Relaxed surfaces of Fe3B (I-4)

Miller indices refer to the conventional cell with roughly a = 8.6 Å, c = 4.3 Å. A slab's termination, or an adsorbate's site, needn't be the most stable one. Unless it was free, the lattice is the bulk crystal's, which may come from another functional.

A (001) slab (20 B and 60 Fe atoms, net moment 149.8 μB), relaxed in r2SCAN with the first 32 atoms held:
80
Lattice="8.6056 0 0 0 8.6056 0 0 0 23.8621" pbc="T T F"
B 0.298 2.522 10.244
B 8.308 6.084 10.244
Fe 4.12 1.194 10.257
Fe 4.485 7.412 10.257
B 6.084 0.298 10.391
Fe 7.412 4.12 10.378
Fe 1.194 4.485 10.378
B 2.522 8.308 10.391
Fe 1.851 1.574 11.338
Fe 6.755 7.032 11.338
Fe 7.865 0.894 11.392
Fe 5.877 2.452 11.431
Fe 3.409 3.562 11.377
Fe 5.197 5.043 11.377
Fe 2.729 6.153 11.431
Fe 0.741 7.711 11.392
B 4.005 1.781 12.378
Fe 0.182 3.109 12.39
Fe 8.423 5.497 12.39
B 4.601 6.825 12.378
Fe 5.497 0.182 12.512
B 6.825 4.005 12.524
B 1.781 4.601 12.524
Fe 3.109 8.423 12.512
Fe 0.894 0.741 13.511
Fe 2.452 2.729 13.471
Fe 5.043 3.409 13.526
Fe 3.562 5.197 13.526
Fe 6.153 5.877 13.471
Fe 7.711 7.865 13.511
Fe 7.032 1.851 13.565
Fe 1.574 6.755 13.565
Fe 1.848 1.385 7.029
Fe 6.758 7.221 7.029
Fe 7.852 0.893 7.155
Fe 5.808 2.445 7.177
Fe 3.37 3.587 7.153
Fe 5.236 5.018 7.153
Fe 2.798 6.161 7.177
Fe 0.753 7.712 7.155
B 3.975 1.702 8.019
B 4.63 6.904 8.019
Fe 0.232 3.102 8.176
Fe 8.373 5.504 8.176
Fe 5.504 0.23 8.297
B 6.86 3.985 8.251
B 1.745 4.621 8.251
Fe 3.102 8.376 8.297
Fe 0.9 0.746 9.233
Fe 2.461 2.714 9.161
Fe 5.052 3.388 9.241
Fe 3.553 5.218 9.241
Fe 6.144 5.891 9.161
Fe 7.705 7.86 9.233
Fe 7.044 1.868 9.278
Fe 1.562 6.738 9.278
Fe 4.216 1.242 14.474
B 0.272 2.495 14.474
Fe 7.41 4.159 14.543
Fe 1.196 4.446 14.543
B 8.334 6.111 14.474
Fe 4.39 7.364 14.474
B 6.097 0.173 14.568
B 2.509 8.433 14.568
Fe 7.808 0.873 15.619
Fe 0.798 7.732 15.619
Fe 3.465 3.507 15.685
Fe 5.141 5.099 15.685
Fe 1.843 1.754 15.752
Fe 6.762 6.851 15.752
Fe 5.87 2.643 15.971
Fe 2.736 5.963 15.971
Fe 5.477 0.239 16.549
B 3.97 1.683 16.49
Fe 8.433 3.093 16.506
B 1.699 4.104 16.513
B 6.907 4.502 16.513
Fe 0.173 5.512 16.506
B 4.636 6.922 16.49
Fe 3.128 8.366 16.549
